Relaxed surfaces of Si3Be13B6C2 (P-4m2)

Miller indices refer to the conventional cell with roughly a = 3.2 Å, c = 18.4 Å. A slab's termination, or an adsorbate's site, needn't be the most stable one. Unless it was free, the lattice is the bulk crystal's, which may come from another functional.

A (104) slab (24 B, 52 Be, 8 C and 12 Si atoms), relaxed in r2SCAN with the first 48 atoms held:
96
Lattice="3.2496 0 0 0 22.5446 0 0 0 23.1751" pbc="T T F"
Be 1.625 6.458 9.515
Be 0 3.778 9.612
Be 0 9.334 9.556
Be 1.625 12.245 9.621
Si 0 15.05 9.612
Be 1.625 17.856 9.604
Be 1.625 1.098 9.71
Be 0 20.767 9.669
C 1.625 4.653 10.23
B 0 7.447 10.213
B 1.625 10.293 10.233
C 0 1.966 10.323
B 0 13.161 10.268
B 1.625 16.003 10.285
B 0 18.871 10.32
B 1.625 21.716 10.339
Be 1.625 2.841 10.94
Be 0 5.567 10.875
Si 1.625 8.406 10.89
Be 0 11.208 10.879
Be 1.625 14.113 10.94
Be 0 0.115 11.005
Be 0 17.018 11.001
Si 1.625 19.821 10.99
Be 1.625 4.584 12.17
Be 0 7.46 12.211
Be 0 1.904 12.268
Be 1.625 10.371 12.276
Si 0 13.177 12.268
Be 1.625 15.982 12.259
Be 0 18.893 12.324
Be 1.625 21.769 12.365
C 1.625 2.779 12.885
B 0 5.574 12.868
B 1.625 8.419 12.888
B 0 11.287 12.923
B 1.625 14.129 12.94
C 0 0.092 12.978
B 0 16.997 12.975
B 1.625 19.842 12.994
Be 0 3.694 13.53
Si 1.625 6.532 13.545
Be 0 9.335 13.534
Be 1.625 0.967 13.595
Be 1.625 12.24 13.595
Si 1.625 17.947 13.645
Be 0 15.145 13.657
Be 0 20.786 13.66
Be 0 11.255 6.917
Si 0 16.95 6.89
Be 0 0.259 7.069
Be 1.625 8.164 7.084
Be 1.625 19.813 7.124
Be 1.625 14.03 7.166
Be 1.625 2.915 7.276
Be 0 5.514 7.254
B 0 9.263 7.483
B 1.625 12.15 7.516
B 1.625 17.896 7.527
B 0 15.035 7.569
B 0 20.773 7.601
B 1.625 1.078 7.659
C 1.625 6.441 7.665
C 0 3.799 7.756
Si 1.625 10.268 8.135
Be 0 13.036 8.076
Be 0 7.394 8.232
Be 1.625 15.992 8.227
Be 0 1.974 8.343
Be 0 18.904 8.258
Si 1.625 21.767 8.252
Be 1.625 4.676 8.353
Be 0 0.04 14.816
Be 1.625 2.745 14.852
Be 0 5.567 14.917
Si 0 11.244 15.001
Be 1.625 14.137 15.011
Be 1.625 19.958 15.031
Be 1.625 8.499 15.053
Be 0 17.053 15.052
C 1.625 0.962 15.459
C 0 20.861 15.548
B 0 3.691 15.625
B 1.625 6.529 15.588
B 0 9.387 15.633
B 1.625 12.241 15.664
B 0 15.147 15.742
B 1.625 18.038 15.693
Be 0 1.788 15.935
Be 0 7.516 15.99
Be 0 19.087 16.044
Be 1.625 21.804 15.976
Be 0 13.219 16.138
Be 1.625 10.256 16.233
Si 1.625 4.632 16.277
Si 1.625 16.093 16.403

A (118) slab (42 B, 91 Be, 14 C and 21 Si atoms), relaxed in r2SCAN:
168
Lattice="4.5956 0 0 0 26.0235 0 0 0 23.7174" pbc="T T F"
Si 4.544 16.33 6.663
Si 2.34 9.618 6.772
B 3.421 14.622 6.796
Be 2.297 16.371 6.755
B 3.439 17.965 6.812
B 3.475 21.335 6.84
Si 2.359 23.029 6.835
B 3.465 7.904 6.938
Be 4.594 9.668 6.86
B 3.448 11.257 6.9
Be 2.419 12.91 6.902
Be 4.431 12.907 6.948
Be 2.46 19.62 6.924
Be 4.469 19.627 6.873
Be 4.593 23.102 6.935
Be 4.43 6.142 7.094
B 3.446 24.624 7.082
Be 2.466 6.193 7.184
Be 4.442 0.184 7.289
C 3.436 4.665 7.337
Be 2.431 0.199 7.361
C 3.442 1.665 7.433
Be 2.458 3.132 7.36
Be 4.425 3.153 7.4
B 1.135 12.99 8.442
Si 2.273 14.692 8.416
Be 4.565 14.683 8.431
B 1.126 16.32 8.437
Be 2.278 17.91 8.395
B 1.157 19.643 8.406
Be 0.016 11.248 8.477
Be 2.299 11.318 8.539
Be 4.584 17.981 8.451
Si 0.021 21.339 8.465
Be 2.326 21.346 8.492
B 1.147 6.375 8.621
Be 2.313 8.047 8.579
Si 0.012 8.054 8.556
B 1.165 9.682 8.562
B 1.168 22.946 8.579
Be 2.263 4.68 8.731
Be 0.032 24.542 8.699
Be 2.308 24.548 8.721
C 1.146 0.089 8.758
Be 0.013 1.596 8.834
C 1.143 3.166 8.763
Be 0.002 4.743 8.771
Be 2.285 1.625 8.861
Be 2.29 13.023 10.124
Si 4.586 13.027 10.121
B 3.43 14.675 10.114
Be 4.575 16.29 10.054
Be 2.291 16.365 10.142
B 3.443 17.983 10.082
Si 2.304 19.645 10.076
Be 0 19.653 10.09
B 3.458 21.287 10.144
Be 2.307 9.678 10.188
B 3.439 11.372 10.197
Be 2.318 22.927 10.241
Be 2.317 0.001 10.34
Be 4.594 0.009 10.342
Be 4.575 3.118 10.33
Si 2.301 6.448 10.297
Be 4.591 6.435 10.29
B 3.454 8.083 10.268
Be 4.591 9.75 10.276
Be 0.005 22.955 10.278
C 3.456 24.489 10.31
C 3.445 1.576 10.399
Be 2.313 3.161 10.386
B 3.444 4.794 10.379
Be 2.301 14.665 11.737
Be 2.3 18.008 11.734
Si 4.592 17.997 11.719
B 1.147 19.647 11.726
B 1.138 13.061 11.797
Be 4.58 14.749 11.819
B 1.147 16.351 11.767
Be 2.309 21.33 11.815
Be 4.587 21.284 11.781
C 1.155 22.873 11.828
Be 2.309 1.5 11.902
Be 4.587 1.546 11.937
Be 4.58 8.081 11.898
B 1.138 9.769 11.92
Si 2.297 11.415 11.859
Be 4.59 11.415 11.859
Be 0.015 24.427 11.859
Be 2.313 24.427 11.859
C 1.155 25.981 11.89
B 1.147 3.183 11.991
Be 2.3 4.823 11.983
Si 4.592 4.833 11.998
B 1.147 6.479 11.951
Be 2.301 8.166 11.981
B 3.444 18.036 13.339
Be 2.313 19.669 13.331
C 3.445 21.254 13.319
Be 4.591 13.08 13.441
B 3.454 14.747 13.45
Si 2.301 16.383 13.42
Be 4.591 16.395 13.427
Be 4.575 19.712 13.388
Be 2.317 22.829 13.377
Be 4.594 22.821 13.375
C 3.456 24.365 13.407
Be 0.005 25.898 13.439
B 3.439 11.458 13.52
Be 2.307 13.152 13.53
Be 2.318 25.926 13.476
B 3.458 1.543 13.573
Be 0 3.177 13.627
Si 2.304 3.186 13.641
B 3.443 4.847 13.635
Be 2.291 6.465 13.575
B 3.43 8.155 13.604
Be 2.29 9.807 13.594
Si 4.586 9.803 13.597
Be 4.575 6.54 13.664
Be 0.002 18.087 14.946
Be 0.013 21.234 14.883
Be 2.285 21.205 14.856
Be 2.263 18.15 14.986
C 1.143 19.665 14.955
C 1.146 22.741 14.96
Be 0.032 24.312 15.018
Be 2.308 24.306 14.997
Be 2.313 14.783 15.138
B 1.147 16.455 15.096
B 1.168 25.908 15.139
Be 2.326 1.484 15.225
Be 2.299 11.512 15.178
Be 0.016 11.582 15.241
B 1.165 13.148 15.156
Si 0.012 14.777 15.161
Si 0.021 1.491 15.252
B 1.157 3.187 15.311
Be 4.584 4.849 15.266
Be 2.278 4.92 15.322
B 1.126 6.51 15.28
Si 2.273 8.139 15.302
Be 4.565 8.147 15.287
B 1.135 9.84 15.275
Be 4.425 19.677 16.318
C 3.442 21.165 16.285
C 3.436 18.165 16.38
Be 2.458 19.698 16.357
Be 2.431 22.631 16.357
Be 4.442 22.646 16.428
Be 2.466 16.637 16.534
Be 4.43 16.688 16.623
B 3.446 24.23 16.635
Be 2.46 3.21 16.794
Be 4.469 3.203 16.844
Be 2.419 9.92 16.816
Be 4.431 9.923 16.769
B 3.448 11.573 16.817
B 3.465 14.926 16.78
Be 4.593 25.752 16.782
B 3.475 1.495 16.878
B 3.439 4.866 16.905
B 3.421 8.209 16.921
Si 2.34 13.212 16.945
Be 4.594 13.163 16.858
Si 2.359 25.825 16.882
Be 2.297 6.459 16.963
Si 4.544 6.5 17.054

A (103) slab (24 B, 52 Be, 8 C and 12 Si atoms), relaxed in r2SCAN with the first 38 atoms held:
96
Lattice="3.2496 0 0 0 20.8408 0 0 0 25.7951" pbc="T T F"
Be 1.625 5.86 10.73
Si 0 16.281 10.73
B 0 20.16 10.945
Be 0 3.164 11.142
Be 1.625 13.499 11.096
B 1.625 17.311 11.276
Be 0 10.604 11.402
Si 1.625 0.347 11.489
B 0 14.49 11.621
Be 1.625 7.746 11.728
Be 0 18.41 11.857
B 1.625 11.641 11.951
Be 0 5.1 12.166
Be 1.625 15.521 12.166
B 0 8.816 12.295
Be 0 12.631 12.475
Be 1.625 2.454 12.604
C 1.625 6.047 12.667
Si 1.625 9.853 12.844
Be 0 20.437 12.93
C 0 3.393 13.101
Be 0 7.036 13.191
Be 1.625 17.542 13.236
B 1.625 0.624 13.474
Be 1.625 4.34 13.602
Si 0 14.76 13.602
B 0 18.64 13.817
Be 0 1.644 14.014
Be 1.625 11.979 13.969
B 1.625 15.791 14.148
Be 0 9.083 14.275
Si 1.625 19.668 14.361
B 0 12.97 14.493
Be 1.625 6.226 14.6
Be 0 16.89 14.729
B 1.625 10.121 14.823
Be 0 3.58 15.038
Be 1.625 14 15.038
Be 1.625 5.425 7.083
Be 0 2.781 7.225
C 0 6.317 7.6
B 1.625 3.651 7.721
Be 1.625 20.662 7.65
Si 0 17.822 7.789
B 0 0.829 7.995
Be 1.625 7.118 8.049
Be 0 4.622 8.29
B 1.625 18.833 8.313
Be 1.625 14.98 8.429
Si 1.625 1.895 8.513
Be 0 12.21 8.544
B 0 16.016 8.707
Be 0 19.92 8.905
B 1.625 13.169 9.018
Be 1.625 9.261 9.143
Be 1.625 17.046 9.24
Be 0 6.536 9.371
B 0 10.323 9.379
Be 0 14.116 9.466
Be 1.625 3.952 9.741
C 1.625 7.584 9.86
Si 1.625 11.408 9.892
Be 0 1.142 10.025
C 0 4.888 10.313
Be 0 8.528 10.347
Be 1.625 19.071 10.39
B 1.625 2.122 10.587
B 0 7.3 15.196
Be 0 11.118 15.381
Be 1.625 0.971 15.455
C 1.625 4.571 15.505
Si 1.625 8.346 15.743
C 0 1.87 15.919
Be 0 18.901 15.856
Be 0 5.542 16.014
Be 1.625 16.049 16.198
Be 1.625 2.916 16.402
B 1.625 19.968 16.368
Be 0 0.137 16.556
Si 0 13.2 16.558
B 0 17.132 16.795
Be 1.625 10.495 16.978
B 1.625 14.266 17.091
Be 0 7.59 17.217
Si 1.625 18.145 17.34
B 0 11.448 17.431
Be 0 15.292 17.441
Be 1.625 4.799 17.473
Be 0 2.307 17.712
B 1.625 8.629 17.76
Be 1.625 12.39 17.911
Be 0 9.65 18.027
B 0 5.836 18.132
C 1.625 3.127 18.182
Be 0 3.989 18.698
Si 1.625 6.832 18.661

A (102) slab (24 B, 52 Be, 8 C and 12 Si atoms), relaxed in r2SCAN with the first 32 atoms held:
96
Lattice="3.2496 0 0 0 19.5331 0 0 0 26.0715" pbc="T T F"
C 1.625 7.533 11.103
B 1.625 17.389 11.135
Be 0 8.588 11.475
Be 1.625 13.592 11.518
Be 0 18.561 11.548
Be 1.625 3.97 11.569
C 0 4.972 11.923
B 0 14.649 11.891
Be 0 10.773 12.246
Be 0 1.191 12.312
Be 1.625 5.982 12.279
Be 1.625 15.749 12.279
B 1.625 11.88 12.637
B 1.625 2.287 12.698
Be 1.625 7.994 12.989
Be 0 12.936 13.01
Be 1.625 17.906 13.04
Be 0 3.376 13.083
B 0 9.136 13.392
B 0 19.077 13.453
Si 1.625 0.641 13.84
Be 0 5.442 13.811
Si 1.625 10.243 13.782
Si 0 15.208 13.811
C 1.625 6.452 14.168
B 1.625 16.308 14.199
Be 0 7.507 14.54
Be 1.625 2.889 14.634
Be 1.625 12.511 14.582
Be 0 17.48 14.613
C 0 3.891 14.987
B 0 13.568 14.956
Be 1.625 0.735 7.044
Be 1.625 10.002 7.167
B 0 1.768 7.28
B 0 11.136 7.283
Si 1.625 12.29 7.445
Si 1.625 2.923 7.526
Si 0 17.386 7.555
B 1.625 18.483 7.938
Be 0 7.48 8.029
C 1.625 8.496 8.197
Be 0 0.063 8.376
Be 0 9.518 8.485
Be 1.625 14.63 8.509
Be 1.625 5.028 8.607
B 0 15.724 8.749
C 0 5.988 8.986
Be 0 11.827 9.125
Be 1.625 16.814 9.127
Be 0 2.298 9.18
Be 1.625 6.985 9.325
B 1.625 12.947 9.486
B 1.625 3.357 9.616
Be 0 14.004 9.854
Be 0 4.454 10.034
Be 1.625 9.023 9.987
Be 1.625 18.976 9.969
B 0 0.597 10.334
B 0 10.217 10.341
Si 1.625 1.721 10.736
Si 1.625 11.333 10.694
Si 0 16.29 10.712
Be 0 6.499 10.801
Be 1.625 4.929 15.283
Be 0 0.106 15.433
Be 0 9.705 15.36
Be 1.625 14.654 15.373
B 1.625 1.196 15.735
B 1.625 10.805 15.693
Be 1.625 6.947 16.036
Be 0 2.324 16.093
Be 0 11.873 16.117
Be 1.625 16.864 16.178
B 0 8.064 16.536
B 0 17.989 16.622
Be 0 4.387 16.75
Si 1.625 9.197 16.963
Si 0 14.099 16.976
C 1.625 5.446 17.079
Si 1.625 19.129 17.064
B 1.625 15.228 17.337
Be 0 6.365 17.381
Be 1.625 1.938 17.647
Be 0 16.319 17.561
Be 1.625 11.466 17.797
C 0 2.974 17.883
Be 1.625 3.963 18.047
B 0 12.492 18.098
Be 1.625 13.5 18.44
Be 0 8.773 18.572
Be 0 18.969 18.738
B 1.625 9.771 18.829
B 1.625 0.397 18.854
Be 0 1.479 18.935
Be 0 10.782 19.037

A (100) slab (48 B, 104 Be, 16 C and 24 Si atoms), relaxed in r2SCAN:
192
Lattice="3.2496 0 0 0 36.8402 0 0 0 26.7185" pbc="T T F"
Be 0 13.898 6.634
Be 0 4.919 6.698
B 1.625 14.933 6.719
B 1.625 1.053 6.83
Si 0 36.77 6.817
Be 0 2.16 6.903
B 1.625 5.933 6.854
Be 0 15.95 6.851
Be 0 11.225 6.982
Be 0 6.89 7.111
C 1.625 10.217 7.107
Be 0 9.28 7.162
Be 1.625 16.198 8.249
Si 1.625 4.667 8.333
Si 1.625 13.775 8.289
B 0 17.287 8.303
Be 1.625 18.323 8.285
Si 1.625 23.25 8.345
B 0 3.456 8.351
B 0 12.576 8.354
B 0 22.091 8.426
Si 1.625 32.113 8.396
Be 1.625 2.27 8.456
Be 1.625 7.047 8.513
Be 1.625 11.343 8.497
Be 1.625 21.017 8.478
B 0 35.574 8.49
Be 1.625 36.712 8.468
C 0 8.092 8.567
Be 1.625 9.199 8.593
B 0 30.95 8.616
Be 1.625 34.49 8.636
Be 1.625 25.594 8.662
C 0 26.614 8.851
Be 1.625 27.529 8.922
Be 1.625 29.937 8.871
Si 0 18.444 9.889
B 1.625 19.652 9.9
Be 0 4.656 10.04
Be 0 13.758 9.966
B 1.625 14.919 10.008
Be 0 16.045 9.971
Be 0 20.859 10.027
B 1.625 1.144 10.1
Be 0 2.367 10.068
B 1.625 5.785 10.086
Be 0 6.971 10.098
Be 0 9.18 10.132
C 1.625 10.286 10.147
Be 0 11.393 10.06
Be 0 23.176 10.093
Be 0 34.392 10.134
Si 0 36.815 10.111
B 1.625 24.305 10.175
Be 0 32.128 10.173
B 1.625 33.289 10.171
Be 0 25.467 10.252
Be 0 27.631 10.343
C 1.625 28.76 10.309
Be 0 29.801 10.307
B 0 12.582 11.642
Si 1.625 13.758 11.621
Be 1.625 16.162 11.598
B 0 17.311 11.609
Be 1.625 18.448 11.605
Be 1.625 2.271 11.744
B 0 3.474 11.717
Si 1.625 4.65 11.699
Be 1.625 7.041 11.687
C 0 8.104 11.694
Be 1.625 9.212 11.687
Be 1.625 11.345 11.665
Be 1.625 20.719 11.66
B 0 21.923 11.701
Si 1.625 23.099 11.732
Be 1.625 0.002 11.777
Be 1.625 25.502 11.827
Si 1.625 32.173 11.821
Be 1.625 34.57 11.795
B 0 35.685 11.789
C 0 26.571 11.908
Be 1.625 27.644 11.919
Be 1.625 29.782 11.893
B 0 31.001 11.861
Be 0 9.189 13.249
Be 0 11.399 13.242
Be 0 4.682 13.338
B 1.625 5.823 13.329
Be 0 7.013 13.292
C 1.625 10.3 13.261
Be 0 13.755 13.252
B 1.625 14.931 13.271
Be 0 16.04 13.264
Si 0 18.423 13.274
B 1.625 19.596 13.292
Be 0 20.809 13.339
Si 0 0.003 13.444
B 1.625 1.176 13.427
Be 0 2.389 13.379
Be 0 23.102 13.38
B 1.625 24.243 13.39
Be 0 25.434 13.426
B 1.625 33.351 13.448
Be 0 27.609 13.47
C 1.625 28.72 13.458
Be 0 29.819 13.476
Be 0 32.175 13.466
Be 0 34.46 13.455
C 0 8.151 14.81
Be 1.625 9.224 14.799
Be 1.625 11.361 14.826
Be 1.625 7.082 14.892
B 0 12.581 14.858
Si 1.625 13.753 14.898
Be 1.625 16.149 14.923
B 0 17.265 14.93
Be 1.625 18.422 14.941
B 0 3.503 15.017
Si 1.625 4.679 14.986
Be 1.625 20.691 14.974
B 0 21.894 15.002
Si 1.625 23.07 15.019
Be 1.625 25.461 15.032
C 0 26.524 15.025
Be 1.625 27.633 15.031
Be 1.625 0.027 15.113
Be 1.625 2.299 15.059
Be 1.625 29.765 15.054
B 0 31.002 15.076
Si 1.625 32.178 15.098
Be 1.625 34.582 15.12
B 0 35.731 15.109
Be 0 9.211 16.375
C 1.625 10.339 16.41
Be 0 11.381 16.412
B 1.625 5.885 16.544
Be 0 7.047 16.466
Be 0 13.708 16.545
B 1.625 14.869 16.547
Be 0 4.756 16.626
Be 0 15.972 16.585
Si 0 18.395 16.608
B 1.625 19.564 16.619
B 1.625 24.205 16.633
Be 0 25.391 16.62
Be 0 27.6 16.586
C 1.625 28.706 16.571
Be 0 2.439 16.691
Be 0 20.787 16.651
Be 0 23.076 16.679
Be 0 29.813 16.658
B 1.625 33.339 16.71
Be 0 34.465 16.747
Si 0 0.024 16.829
B 1.625 1.232 16.819
Be 0 32.178 16.753
Be 1.625 9.109 17.796
Be 1.625 11.517 17.847
C 0 8.194 17.868
Be 1.625 7.173 18.057
B 0 12.53 18.102
Be 1.625 16.07 18.082
Be 1.625 27.619 18.126
Be 1.625 2.597 18.241
B 0 17.153 18.228
Be 1.625 25.467 18.206
C 0 26.512 18.151
Be 1.625 29.763 18.222
B 0 3.671 18.292
Si 1.625 13.693 18.323
Be 1.625 18.292 18.25
Be 1.625 20.69 18.262
Si 1.625 4.83 18.374
B 0 21.877 18.368
Si 1.625 23.087 18.385
B 0 30.996 18.364
Si 1.625 32.196 18.429
B 0 35.707 18.415
Be 1.625 36.743 18.434
Be 1.625 34.618 18.47
Be 0 25.31 19.608
Be 0 27.7 19.557
C 1.625 28.637 19.612
Be 0 29.645 19.737
Be 0 20.58 19.816
Si 0 18.349 19.901
B 1.625 19.473 19.888
B 1.625 24.353 19.865
Be 0 34.37 19.868
Be 0 23.339 20.021
B 1.625 33.353 19.999
Be 0 32.318 20.084
